Relaxed point defects in BaY2Te4 (Pnma)

Each is one defect in a periodic cell, named by the atoms that it adds and removes. Nearby atoms may have rearranged, and its site needn't be the most stable one. Unless it was free, the lattice is the bulk crystal's, which may come from another functional.

Ba in place of one Te atom (Ba13Te47Y24, charge +2, atomic moments summing to 0.8 μB), relaxed in r2SCAN:
84
Lattice="0 -13.4507 0 -13.8022 0 0 0 0 -16.278" pbc="T T T"
Te -4.672 -12.336 -15.96
Te -5.21 -7.876 -15.794
Te -5.209 -3.342 -15.791
Ba -10.954 -12.34 -15.302
Te -1.466 -7.651 -15.095
Te -1.473 -3.558 -15.099
Te -0.965 -12.334 -14.91
Y -7.296 -12.33 -14.769
Y -8.049 -7.841 -14.683
Y -8.048 -3.369 -14.681
Y -13.017 -5.606 -14.46
Y -13.326 -9.668 -14.385
Y -13.333 -1.55 -14.389
Te -11.005 -7.859 -13.66
Te -11.008 -3.34 -13.66
Ba -3.589 -10.058 -13.425
Ba -3.782 -5.612 -13.432
Ba -3.589 -1.162 -13.424
Te -7.329 -10.12 -12.757
Te -7.328 -1.087 -12.757
Te -7.357 -5.605 -12.736
Te -0.418 -10.091 -11.57
Te -0.431 -5.604 -11.636
Te -0.416 -1.118 -11.571
Ba -10.562 -5.604 -10.86
Ba -10.567 -10.071 -10.84
Ba -10.568 -1.133 -10.835
Te -4.112 -12.334 -10.739
Te -4.12 -7.851 -10.697
Te -4.121 -3.365 -10.701
Y -6.117 -10.094 -9.882
Y -6.139 -5.607 -9.883
Y -6.119 -1.122 -9.883
Y -1.156 -7.817 -9.655
Y -1.155 -3.392 -9.657
Y -1.186 -12.331 -9.629
Te -8.183 -12.33 -9.382
Te -8.183 -7.859 -9.375
Te -8.184 -3.354 -9.375
Te -12.101 -12.33 -8.586
Te -12.083 -7.846 -8.573
Te -12.084 -3.364 -8.574
Te -1.76 -10.08 -7.629
Te -1.745 -5.603 -7.61
Te -1.759 -1.129 -7.629
Te -5.662 -10.084 -6.882
Te -5.663 -5.606 -6.883
Te -5.662 -1.13 -6.883
Y -12.692 -10.092 -6.541
Y -12.659 -5.605 -6.534
Y -12.69 -1.117 -6.543
Y -7.697 -12.331 -6.378
Y -7.725 -7.836 -6.359
Y -7.725 -3.375 -6.36
Te -9.718 -10.074 -5.554
Te -9.718 -1.135 -5.553
Te -9.718 -5.605 -5.481
Ba -3.291 -12.333 -5.378
Ba -3.306 -7.853 -5.382
Ba -3.306 -3.359 -5.383
Te -13.403 -12.331 -4.562
Te -13.397 -7.854 -4.59
Te -13.396 -3.354 -4.591
Te -6.491 -12.335 -3.513
Te -6.544 -7.846 -3.493
Te -6.545 -3.375 -3.492
Ba -10.166 -12.328 -2.966
Ba -10.17 -7.858 -2.74
Ba -10.169 -3.348 -2.741
Te -2.759 -10.08 -2.615
Te -2.837 -5.61 -2.591
Te -2.758 -1.136 -2.625
Y -0.8 -7.799 -1.813
Y -0.803 -3.425 -1.817
Y -0.81 -12.336 -1.732
Y -5.685 -10.058 -1.641
Y -5.682 -1.16 -1.641
Y -5.795 -5.609 -1.538
Te -12.539 -5.608 -1.202
Te -12.538 -10.066 -1.103
Te -12.536 -1.156 -1.105
Te -8.554 -10.224 -0.404
Te -8.666 -5.604 -0.439
Te -8.549 -0.99 -0.405

Ba in place of one Te atom (Ba13Te47Y24, charge +4), loosely relaxed in r2SCAN:
84
Lattice="0 -13.4507 0 -13.8022 0 0 0 0 -16.278" pbc="T T T"
Te -4.602 -12.332 -15.973
Te -5.222 -7.894 -15.788
Te -5.225 -3.323 -15.786
Ba -10.946 -12.332 -15.267
Te -1.517 -7.612 -15.135
Te -1.518 -3.596 -15.136
Te -0.89 -12.329 -14.875
Y -7.232 -12.332 -14.809
Y -8.045 -7.849 -14.686
Y -8.048 -3.367 -14.684
Y -13.399 -9.594 -14.457
Y -12.998 -5.601 -14.467
Y -13.403 -1.61 -14.458
Te -11.029 -7.948 -13.651
Te -11.03 -3.257 -13.649
Ba -3.605 -10.06 -13.425
Ba -3.843 -5.606 -13.429
Ba -3.608 -1.159 -13.421
Te -7.409 -10.161 -12.751
Te -7.4 -1.053 -12.752
Te -7.389 -5.608 -12.723
Te -0.404 -5.606 -11.666
Te -0.317 -10.11 -11.616
Te -0.323 -1.101 -11.616
Te -4.104 -12.331 -10.757
Ba -10.55 -5.604 -10.828
Ba -10.528 -10.004 -10.66
Te -4.103 -7.867 -10.722
Te -4.105 -3.349 -10.718
Ba -10.525 -1.206 -10.666
Y -6.106 -10.094 -9.882
Y -6.097 -5.607 -9.875
Y -6.104 -1.117 -9.884
Y -1.139 -7.822 -9.677
Y -1.14 -3.388 -9.678
Y -1.174 -12.331 -9.65
Te -8.174 -12.332 -9.385
Te -8.152 -7.835 -9.371
Te -8.152 -3.375 -9.37
Te -12.096 -12.332 -8.585
Te -12.084 -7.826 -8.549
Te -12.087 -3.383 -8.549
Te -1.754 -10.08 -7.659
Te -1.752 -1.131 -7.655
Te -1.734 -5.605 -7.639
Te -5.644 -10.082 -6.888
Te -5.643 -5.606 -6.877
Te -5.646 -1.136 -6.889
Y -12.697 -10.101 -6.531
Y -12.664 -5.605 -6.505
Y -12.695 -1.111 -6.53
Y -7.672 -12.332 -6.386
Y -7.705 -7.833 -6.353
Y -7.706 -3.381 -6.35
Te -9.712 -10.073 -5.595
Te -9.71 -1.139 -5.589
Te -9.713 -5.608 -5.491
Ba -3.281 -12.331 -5.396
Ba -3.3 -7.84 -5.392
Ba -3.298 -3.372 -5.39
Te -13.392 -7.868 -4.589
Te -13.39 -3.343 -4.59
Te -13.403 -12.331 -4.548
Te -6.49 -12.335 -3.519
Te -6.537 -7.845 -3.491
Te -6.538 -3.373 -3.486
Ba -10.136 -12.329 -3.034
Ba -10.156 -7.857 -2.759
Ba -10.156 -3.35 -2.755
Te -2.739 -10.074 -2.653
Te -2.74 -1.146 -2.652
Te -2.854 -5.609 -2.629
Y -0.811 -7.778 -1.856
Y -0.809 -3.442 -1.856
Y -0.829 -12.338 -1.734
Y -5.662 -10.059 -1.666
Y -5.664 -1.157 -1.661
Y -5.807 -5.609 -1.535
Te -12.525 -5.61 -1.199
Te -12.513 -10.071 -1.105
Te -12.508 -1.149 -1.103
Te -8.555 -10.252 -0.41
Te -8.687 -5.607 -0.423
Te -8.558 -0.962 -0.408

Ba in place of one Te atom (Ba13Te47Y24, charge +3, atomic moments summing to 0.3 μB), relaxed in r2SCAN:
84
Lattice="0 -13.4507 0 -13.8022 0 0 0 0 -16.278" pbc="T T T"
Te -4.64 -12.333 -15.968
Te -5.206 -7.878 -15.791
Te -5.208 -3.336 -15.789
Ba -10.91 -12.333 -15.315
Te -1.468 -7.652 -15.102
Te -1.476 -3.564 -15.109
Te -0.942 -12.332 -14.908
Y -7.26 -12.332 -14.789
Y -8.04 -7.844 -14.681
Y -8.042 -3.37 -14.681
Y -13.345 -9.666 -14.379
Y -13.017 -5.604 -14.448
Y -13.361 -1.549 -14.391
Te -11.012 -7.89 -13.657
Te -11.017 -3.303 -13.655
Ba -3.607 -10.059 -13.413
Ba -3.8 -5.609 -13.426
Ba -3.61 -1.156 -13.411
Te -7.355 -10.139 -12.759
Te -7.356 -1.074 -12.758
Te -7.372 -5.605 -12.732
Te -0.412 -10.094 -11.573
Te -0.423 -5.606 -11.641
Te -0.406 -1.114 -11.576
Ba -10.569 -10.067 -10.791
Ba -10.557 -5.605 -10.827
Ba -10.566 -1.146 -10.778
Te -4.115 -12.333 -10.74
Te -4.123 -7.853 -10.704
Te -4.122 -3.362 -10.705
Y -6.121 -10.093 -9.882
Y -6.134 -5.607 -9.88
Y -6.121 -1.121 -9.884
Y -1.161 -7.819 -9.656
Y -1.16 -3.391 -9.658
Y -1.193 -12.33 -9.626
Te -8.185 -12.331 -9.381
Te -8.182 -7.854 -9.377
Te -8.182 -3.358 -9.376
Te -12.106 -12.331 -8.585
Te -12.09 -7.845 -8.569
Te -12.092 -3.367 -8.568
Te -1.761 -10.078 -7.633
Te -1.743 -5.604 -7.615
Te -1.759 -1.131 -7.633
Te -5.663 -10.083 -6.887
Te -5.664 -5.607 -6.884
Te -5.665 -1.134 -6.889
Y -12.694 -10.097 -6.536
Y -12.661 -5.607 -6.526
Y -12.693 -1.114 -6.535
Y -7.691 -12.332 -6.379
Y -7.724 -7.836 -6.36
Y -7.724 -3.378 -6.359
Te -9.719 -10.076 -5.569
Te -9.717 -1.136 -5.566
Te -9.719 -5.606 -5.486
Ba -3.291 -12.328 -5.391
Ba -3.31 -7.848 -5.391
Ba -3.31 -3.363 -5.391
Te -13.404 -12.331 -4.555
Te -13.395 -7.859 -4.589
Te -13.392 -3.353 -4.59
Te -6.488 -12.334 -3.512
Te -6.545 -7.841 -3.491
Te -6.544 -3.375 -3.491
Ba -10.153 -12.33 -2.991
Ba -10.162 -7.852 -2.753
Ba -10.161 -3.355 -2.751
Te -2.753 -10.078 -2.629
Te -2.838 -5.608 -2.59
Te -2.752 -1.14 -2.628
Y -0.803 -7.797 -1.83
Y -0.803 -3.424 -1.835
Y -0.825 -12.336 -1.738
Y -5.672 -10.052 -1.655
Y -5.673 -1.162 -1.653
Y -5.799 -5.607 -1.537
Te -12.545 -5.61 -1.184
Te -12.535 -10.077 -1.088
Te -12.533 -1.144 -1.089
Te -8.539 -10.231 -0.407
Te -8.671 -5.607 -0.43
Te -8.54 -0.982 -0.407

Y in place of one Te atom (Ba12Te47Y25, charge +1, atomic moments summing to 1.3 μB), relaxed in r2SCAN:
84
Lattice="0 -13.4507 0 -13.8022 0 0 0 0 -16.278" pbc="T T T"
Te -4.963 -12.332 -15.85
Y -11.041 -12.343 -15.754
Te -5.206 -7.872 -15.793
Te -5.209 -3.34 -15.793
Te -1.356 -7.759 -15.067
Te -1.358 -3.456 -15.071
Te -1.08 -12.333 -14.987
Y -8.062 -7.843 -14.687
Y -8.063 -3.367 -14.685
Y -7.699 -12.33 -14.582
Y -13.023 -5.607 -14.468
Y -13.148 -9.87 -14.372
Y -13.151 -1.348 -14.368
Te -10.995 -7.824 -13.633
Te -10.997 -3.39 -13.628
Ba -3.595 -10.081 -13.476
Ba -3.695 -5.61 -13.486
Ba -3.596 -1.139 -13.477
Te -7.314 -5.605 -12.752
Te -7.283 -10.028 -12.708
Te -7.286 -1.18 -12.708
Te -0.39 -10.102 -11.571
Te -0.415 -5.604 -11.632
Te -0.398 -1.108 -11.571
Ba -10.504 -10.088 -10.903
Ba -10.505 -1.117 -10.899
Ba -10.518 -5.606 -10.849
Te -4.085 -12.332 -10.736
Te -4.085 -7.843 -10.723
Te -4.084 -3.372 -10.723
Y -6.078 -10.078 -9.882
Y -6.11 -5.606 -9.906
Y -6.078 -1.135 -9.884
Y -1.134 -7.824 -9.664
Y -1.134 -3.386 -9.661
Y -1.157 -12.329 -9.631
Te -8.143 -12.33 -9.387
Te -8.154 -7.847 -9.357
Te -8.154 -3.36 -9.357
Te -12.061 -12.33 -8.601
Te -12.058 -7.85 -8.585
Te -12.058 -3.361 -8.586
Te -1.751 -10.074 -7.623
Te -1.726 -5.606 -7.608
Te -1.751 -1.133 -7.621
Te -5.634 -10.084 -6.876
Te -5.629 -5.605 -6.891
Te -5.633 -1.129 -6.876
Y -12.675 -10.089 -6.56
Y -12.674 -1.121 -6.561
Y -12.647 -5.605 -6.537
Y -7.674 -12.331 -6.393
Y -7.684 -7.828 -6.348
Y -7.685 -3.382 -6.346
Te -9.698 -10.06 -5.598
Te -9.697 -1.148 -5.595
Te -9.698 -5.605 -5.492
Ba -3.288 -12.329 -5.35
Ba -3.291 -7.839 -5.343
Ba -3.288 -3.374 -5.34
Te -13.406 -12.331 -4.598
Te -13.382 -7.859 -4.591
Te -13.381 -3.352 -4.591
Te -6.516 -12.333 -3.515
Te -6.526 -7.859 -3.484
Te -6.524 -3.355 -3.483
Ba -10.127 -12.326 -3.069
Ba -10.177 -7.854 -2.744
Ba -10.18 -3.35 -2.744
Te -2.815 -10.081 -2.588
Te -2.815 -5.609 -2.578
Te -2.814 -1.135 -2.59
Y -0.831 -12.336 -1.761
Y -0.793 -7.839 -1.777
Y -0.796 -3.386 -1.779
Y -5.784 -10.105 -1.559
Y -5.781 -1.108 -1.56
Y -5.785 -5.607 -1.546
Te -12.513 -10.123 -1.171
Te -12.527 -5.608 -1.209
Te -12.516 -1.099 -1.172
Te -8.664 -5.603 -0.451
Te -8.694 -10.218 -0.396
Te -8.692 -0.993 -0.398

Y in place of one Te atom (Ba12Te47Y25, charge +3, atomic moments summing to 1.1 μB), relaxed in r2SCAN:
84
Lattice="0 -13.4507 0 -13.8022 0 0 0 0 -16.278" pbc="T T T"
Te -4.808 -12.334 -15.871
Y -11.255 -12.318 -15.848
Te -5.216 -7.894 -15.791
Te -5.215 -3.322 -15.791
Te -1.379 -7.724 -15.103
Te -1.385 -3.483 -15.107
Te -0.814 -12.333 -14.999
Y -7.475 -12.332 -14.657
Y -8.045 -7.833 -14.654
Y -8.044 -3.381 -14.653
Y -13.009 -5.599 -14.451
Y -13.138 -9.723 -14.38
Y -13.141 -1.492 -14.376
Te -10.969 -7.799 -13.581
Te -10.965 -3.41 -13.578
Ba -3.722 -5.606 -13.472
Ba -3.551 -10.07 -13.446
Ba -3.544 -1.149 -13.445
Te -7.311 -10.084 -12.709
Te -7.303 -5.608 -12.725
Te -7.306 -1.129 -12.709
Te -0.331 -10.105 -11.592
Te -0.415 -5.606 -11.644
Te -0.331 -1.106 -11.588
Te -4.072 -12.333 -10.753
Ba -10.504 -10.045 -10.78
Ba -10.511 -5.606 -10.792
Ba -10.501 -1.168 -10.778
Te -4.079 -7.853 -10.734
Te -4.078 -3.36 -10.731
Y -6.058 -10.086 -9.87
Y -6.077 -5.606 -9.881
Y -6.057 -1.127 -9.869
Y -1.13 -7.823 -9.673
Y -1.129 -3.387 -9.675
Y -1.148 -12.331 -9.649
Te -8.137 -12.331 -9.398
Te -8.128 -7.849 -9.356
Te -8.13 -3.363 -9.356
Te -12.068 -12.331 -8.593
Te -12.066 -7.844 -8.567
Te -12.068 -3.369 -8.568
Te -1.759 -10.082 -7.655
Te -1.758 -1.129 -7.654
Te -1.735 -5.604 -7.635
Te -5.646 -10.084 -6.862
Te -5.637 -5.607 -6.863
Te -5.646 -1.132 -6.861
Y -12.702 -10.091 -6.559
Y -12.701 -1.121 -6.56
Y -12.67 -5.606 -6.525
Y -7.679 -12.333 -6.407
Y -7.701 -7.827 -6.345
Y -7.7 -3.387 -6.345
Te -9.716 -10.064 -5.622
Te -9.715 -1.149 -5.621
Te -9.718 -5.607 -5.497
Ba -3.296 -12.331 -5.395
Ba -3.293 -7.846 -5.389
Ba -3.292 -3.362 -5.388
Te -13.431 -12.333 -4.591
Te -13.409 -7.865 -4.592
Te -13.408 -3.348 -4.592
Te -6.539 -12.336 -3.501
Te -6.574 -7.87 -3.458
Te -6.573 -3.349 -3.456
Ba -10.142 -12.328 -3.108
Ba -10.168 -7.848 -2.762
Ba -10.165 -3.362 -2.763
Te -2.828 -10.073 -2.586
Te -2.857 -5.607 -2.589
Te -2.828 -1.14 -2.586
Y -0.898 -12.332 -1.803
Y -0.834 -7.793 -1.823
Y -0.833 -3.42 -1.822
Y -5.771 -10.09 -1.587
Y -5.774 -1.126 -1.584
Y -5.818 -5.608 -1.53
Te -12.539 -10.099 -1.217
Te -12.553 -5.608 -1.203
Te -12.532 -1.106 -1.207
Te -8.681 -5.607 -0.42
Te -8.727 -10.283 -0.308
Te -8.729 -0.93 -0.303

Y in place of one Te atom (Ba12Te47Y25, charge +5), loosely relaxed in r2SCAN:
84
Lattice="0 -13.4507 0 -13.8022 0 0 0 0 -16.278" pbc="T T T"
Te -5.125 -12.33 -15.837
Te -5.122 -7.83 -15.836
Te -5.122 -3.382 -15.836
Te -1.261 -12.328 -15.026
Te -1.256 -7.874 -14.939
Te -1.256 -3.335 -14.94
Y -7.997 -12.33 -14.758
Y -7.987 -7.835 -14.727
Y -7.987 -3.371 -14.728
Y -12.981 -1.109 -14.552
Y -12.981 -10.099 -14.55
Y -13.013 -5.605 -14.49
Te -10.964 -12.331 -13.753
Te -10.975 -7.83 -13.789
Te -10.974 -3.381 -13.79
Ba -3.643 -10.087 -13.552
Ba -3.641 -1.128 -13.553
Ba -3.619 -5.609 -13.517
Te -7.295 -10.106 -12.768
Te -7.275 -5.602 -12.775
Te -7.295 -1.1 -12.768
Te -0.267 -10.183 -11.594
Te -0.325 -5.605 -11.626
Te -0.275 -1.027 -11.596
Ba -10.458 -9.977 -11.165
Ba -10.457 -1.236 -11.165
Ba -10.504 -5.606 -10.997
Te -4.324 -12.33 -10.797
Te -4.085 -7.865 -10.753
Te -4.084 -3.348 -10.753
Y -6.158 -9.954 -9.967
Y -6.097 -5.606 -9.973
Y -6.156 -1.257 -9.97
Y -1.504 -12.329 -9.876
Y -1.131 -7.85 -9.759
Y -1.13 -3.361 -9.761
Te -8.202 -7.816 -9.38
Te -8.2 -3.395 -9.378
Te -8.601 -12.33 -9.183
Te -12.013 -7.944 -8.631
Te -12.012 -3.268 -8.633
Te -1.678 -10.148 -7.702
Te -1.697 -5.606 -7.72
Te -1.678 -1.062 -7.703
Y -10.756 -12.324 -7.059
Te -5.597 -10.046 -6.976
Te -5.574 -5.605 -6.962
Te -5.592 -1.167 -6.978
Y -12.615 -5.604 -6.691
Y -7.634 -7.746 -6.379
Y -7.634 -3.465 -6.379
Y -7.353 -12.335 -6.262
Y -12.903 -9.585 -6.33
Y -12.903 -1.625 -6.335
Te -9.714 -10.065 -5.561
Te -9.71 -1.136 -5.569
Te -9.702 -5.603 -5.524
Ba -3.26 -12.327 -5.39
Ba -3.289 -7.812 -5.371
Ba -3.288 -3.397 -5.373
Te -13.1 -12.332 -5.066
Te -13.489 -7.542 -4.486
Te -13.49 -3.667 -4.489
Te -6.499 -12.331 -3.478
Te -6.539 -7.877 -3.549
Te -6.536 -3.336 -3.549
Te -2.765 -10.105 -2.697
Ba -10.187 -7.792 -2.659
Ba -10.189 -3.409 -2.661
Te -2.767 -1.102 -2.702
Ba -10.142 -12.329 -2.617
Te -2.858 -5.602 -2.596
Y -0.86 -12.331 -1.696
Y -0.911 -7.827 -1.652
Y -0.91 -3.377 -1.655
Y -5.721 -10.057 -1.561
Y -5.798 -5.606 -1.608
Y -5.72 -1.153 -1.561
Te -12.604 -10.1 -1.332
Te -12.6 -1.108 -1.334
Te -12.605 -5.602 -1.195
Te -8.605 -10.073 -0.487
Te -8.64 -5.602 -0.461
Te -8.604 -1.136 -0.49

Y in place of one Te atom (Ba12Te47Y25, charge -1), relaxed in r2SCAN:
84
Lattice="0 -13.4507 0 -13.8022 0 0 0 0 -16.278" pbc="T T T"
Te -5.131 -12.332 -15.819
Te -5.167 -7.871 -15.816
Te -5.163 -3.345 -15.825
Te -1.201 -12.335 -15.002
Te -1.222 -7.866 -15.01
Te -1.223 -3.34 -15.013
Y -8.024 -12.378 -14.802
Y -8.04 -7.829 -14.742
Y -8.035 -3.37 -14.75
Y -12.937 -10.108 -14.46
Y -12.987 -5.607 -14.48
Y -12.933 -1.112 -14.468
Te -10.977 -7.833 -13.678
Te -10.977 -3.382 -13.678
Ba -3.606 -5.602 -13.57
Te -10.871 -12.336 -13.452
Ba -3.579 -10.09 -13.533
Ba -3.593 -1.128 -13.535
Te -7.288 -5.602 -12.792
Te -7.258 -1.146 -12.776
Te -7.285 -10.083 -12.732
Te -0.429 -10.078 -11.636
Te -0.348 -5.601 -11.626
Te -0.438 -1.128 -11.641
Y -8.202 -12.351 -11.028
Ba -10.493 -5.617 -10.86
Te -4.114 -12.32 -10.761
Ba -10.776 -9.892 -10.83
Te -4.048 -7.783 -10.783
Te -4.054 -3.426 -10.772
Ba -10.815 -1.367 -10.817
Y -6.122 -5.6 -9.956
Y -5.98 -1.214 -9.89
Y -5.93 -9.966 -9.793
Y -1.106 -12.329 -9.676
Y -1.125 -7.823 -9.673
Y -1.134 -3.384 -9.673
Te -8.16 -7.873 -9.378
Te -8.181 -3.342 -9.39
Te -11.941 -12.338 -8.61
Te -12.095 -7.793 -8.513
Te -12.106 -3.431 -8.507
Te -1.74 -10.095 -7.658
Te -1.738 -1.108 -7.66
Te -1.766 -5.603 -7.628
Te -5.65 -5.593 -6.926
Te -5.651 -1.097 -6.891
Te -5.644 -10.071 -6.825
Y -7.728 -12.304 -6.587
Y -12.662 -10.106 -6.557
Y -12.664 -1.107 -6.553
Y -12.717 -5.611 -6.471
Y -7.718 -7.81 -6.361
Y -7.715 -3.356 -6.377
Te -9.699 -10.088 -5.574
Te -9.697 -1.094 -5.586
Te -9.724 -5.591 -5.522
Ba -3.299 -12.329 -5.351
Ba -3.3 -3.349 -5.358
Ba -3.286 -7.836 -5.348
Te -13.423 -12.329 -4.602
Te -13.429 -7.887 -4.578
Te -13.432 -3.327 -4.582
Te -6.559 -12.333 -3.606
Te -6.519 -7.844 -3.515
Te -6.517 -3.373 -3.527
Ba -10.161 -12.322 -2.801
Ba -10.185 -7.849 -2.768
Ba -10.19 -3.358 -2.78
Te -2.814 -10.094 -2.588
Te -2.81 -5.605 -2.585
Te -2.816 -1.113 -2.589
Y -0.8 -12.331 -1.758
Y -0.805 -3.354 -1.752
Y -0.801 -7.856 -1.749
Y -5.791 -10.116 -1.606
Y -5.773 -5.603 -1.575
Y -5.794 -1.096 -1.614
Te -12.537 -10.103 -1.2
Te -12.549 -5.603 -1.225
Te -12.538 -1.109 -1.207
Te -8.651 -10.09 -0.482
Te -8.654 -5.604 -0.501
Te -8.662 -1.141 -0.523

Y in place of one Te atom (Ba12Te47Y25, charge +2, atomic moments summing to 1.6 μB), loosely relaxed in r2SCAN:
84
Lattice="0 -13.4507 0 -13.8022 0 0 0 0 -16.278" pbc="T T T"
Te -4.93 -12.333 -15.836
Te -5.213 -7.883 -15.791
Te -5.217 -3.33 -15.789
Y -11.172 -12.351 -15.742
Te -1.401 -7.716 -15.109
Te -1.391 -3.49 -15.106
Te -0.872 -12.326 -14.973
Y -8.052 -7.842 -14.675
Y -8.055 -3.366 -14.672
Y -7.69 -12.331 -14.623
Y -13.021 -5.611 -14.465
Y -13.164 -9.724 -14.384
Y -13.153 -1.474 -14.389
Te -10.977 -7.797 -13.592
Te -10.981 -3.416 -13.591
Ba -3.574 -10.086 -13.471
Ba -3.727 -5.609 -13.473
Ba -3.581 -1.13 -13.469
Te -7.308 -10.056 -12.707
Te -7.317 -5.603 -12.739
Te -7.307 -1.151 -12.706
Te -0.343 -10.106 -11.584
Te -0.418 -5.603 -11.642
Te -0.345 -1.107 -11.588
Te -4.075 -12.333 -10.75
Ba -10.495 -10.056 -10.833
Ba -10.515 -5.608 -10.812
Ba -10.492 -1.154 -10.832
Te -4.08 -7.855 -10.733
Te -4.08 -3.36 -10.735
Y -6.068 -10.085 -9.883
Y -6.091 -5.606 -9.899
Y -6.068 -1.128 -9.883
Y -1.13 -7.825 -9.674
Y -1.132 -3.385 -9.67
Y -1.148 -12.33 -9.647
Te -8.141 -12.331 -9.395
Te -8.138 -3.362 -9.35
Te -8.136 -7.848 -9.35
Te -12.057 -12.331 -8.609
Te -12.061 -7.848 -8.579
Te -12.062 -3.363 -8.58
Te -1.751 -10.081 -7.646
Te -1.725 -5.608 -7.627
Te -1.749 -1.125 -7.647
Te -5.632 -10.086 -6.875
Te -5.623 -5.606 -6.883
Te -5.634 -1.128 -6.876
Y -12.684 -10.095 -6.562
Y -12.684 -1.116 -6.562
Y -12.655 -5.606 -6.53
Y -7.667 -12.332 -6.402
Y -7.683 -7.828 -6.338
Y -7.683 -3.382 -6.338
Te -9.702 -10.068 -5.611
Te -9.702 -1.143 -5.604
Te -9.702 -5.603 -5.502
Ba -3.282 -12.332 -5.367
Ba -3.286 -7.847 -5.358
Ba -3.284 -3.354 -5.366
Te -13.408 -12.331 -4.591
Te -13.395 -7.866 -4.599
Te -13.391 -3.345 -4.598
Te -6.521 -12.333 -3.511
Te -6.546 -7.869 -3.465
Te -6.546 -3.347 -3.464
Ba -10.137 -12.325 -3.052
Ba -10.166 -7.844 -2.76
Ba -10.171 -3.355 -2.753
Te -2.821 -10.087 -2.571
Te -2.834 -5.612 -2.585
Te -2.821 -1.132 -2.576
Y -0.831 -12.339 -1.766
Y -0.811 -7.831 -1.812
Y -0.815 -3.396 -1.814
Y -5.781 -10.105 -1.561
Y -5.778 -1.109 -1.562
Y -5.796 -5.607 -1.541
Te -12.53 -10.104 -1.179
Te -12.549 -5.607 -1.21
Te -12.531 -1.125 -1.194
Te -8.718 -10.227 -0.369
Te -8.668 -5.603 -0.435
Te -8.713 -0.986 -0.373

Y in place of one Te atom (Ba12Te47Y25, charge +4, atomic moments summing to 0.4 μB), loosely relaxed in r2SCAN:
84
Lattice="0 -13.4507 0 -13.8022 0 0 0 0 -16.278" pbc="T T T"
Y -11.02 -12.322 -16.02
Te -4.786 -12.331 -15.882
Te -5.23 -7.898 -15.792
Te -5.229 -3.314 -15.791
Te -1.401 -7.732 -15.084
Te -1.404 -3.482 -15.087
Te -0.927 -12.333 -14.964
Y -7.43 -12.332 -14.634
Y -8.051 -7.824 -14.648
Y -8.052 -3.391 -14.647
Y -13.227 -9.746 -14.37
Y -13.002 -5.606 -14.447
Y -13.234 -1.469 -14.375
Te -10.999 -7.871 -13.613
Te -11.001 -3.336 -13.61
Ba -3.758 -5.609 -13.464
Ba -3.575 -10.058 -13.434
Ba -3.576 -1.158 -13.433
Te -7.311 -10.074 -12.707
Te -7.332 -5.607 -12.718
Te -7.307 -1.139 -12.706
Te -0.335 -10.109 -11.584
Te -0.407 -5.608 -11.648
Te -0.338 -1.104 -11.586
Te -4.085 -12.333 -10.752
Ba -10.523 -5.607 -10.803
Ba -10.501 -10.036 -10.734
Te -4.077 -7.848 -10.727
Te -4.078 -3.367 -10.727
Ba -10.498 -1.176 -10.733
Y -6.057 -10.079 -9.861
Y -6.074 -5.607 -9.87
Y -6.056 -1.135 -9.861
Y -1.132 -7.817 -9.664
Y -1.132 -3.395 -9.666
Y -1.165 -12.332 -9.635
Te -8.132 -12.332 -9.41
Te -8.13 -7.839 -9.359
Te -8.132 -3.375 -9.359
Te -12.078 -12.331 -8.585
Te -12.069 -7.832 -8.557
Te -12.07 -3.379 -8.557
Te -1.765 -10.077 -7.648
Te -1.728 -5.605 -7.613
Te -1.762 -1.134 -7.646
Te -5.639 -10.078 -6.859
Te -5.627 -5.606 -6.861
Te -5.64 -1.137 -6.858
Y -12.707 -10.089 -6.558
Y -12.705 -1.122 -6.558
Y -12.662 -5.606 -6.507
Y -7.665 -12.332 -6.426
Y -7.692 -7.819 -6.351
Y -7.693 -3.393 -6.351
Te -9.713 -10.047 -5.659
Te -9.71 -1.164 -5.653
Te -9.711 -5.607 -5.487
Ba -3.298 -12.332 -5.392
Ba -3.297 -7.843 -5.378
Ba -3.295 -3.366 -5.377
Te -13.433 -12.332 -4.574
Te -13.404 -7.874 -4.572
Te -13.403 -3.337 -4.573
Te -6.536 -12.333 -3.509
Te -6.574 -7.869 -3.46
Te -6.575 -3.343 -3.457
Ba -10.131 -12.328 -3.219
Ba -10.163 -7.857 -2.778
Ba -10.161 -3.351 -2.775
Te -2.795 -10.065 -2.607
Te -2.871 -5.606 -2.598
Te -2.796 -1.149 -2.606
Y -0.892 -12.334 -1.782
Y -0.84 -7.762 -1.828
Y -0.839 -3.45 -1.829
Y -5.732 -10.088 -1.609
Y -5.735 -1.122 -1.606
Y -5.841 -5.605 -1.526
Te -12.499 -10.104 -1.158
Te -12.538 -5.607 -1.2
Te -12.492 -1.108 -1.156
Te -8.707 -5.608 -0.415
Te -8.697 -10.3 -0.327
Te -8.702 -0.914 -0.318
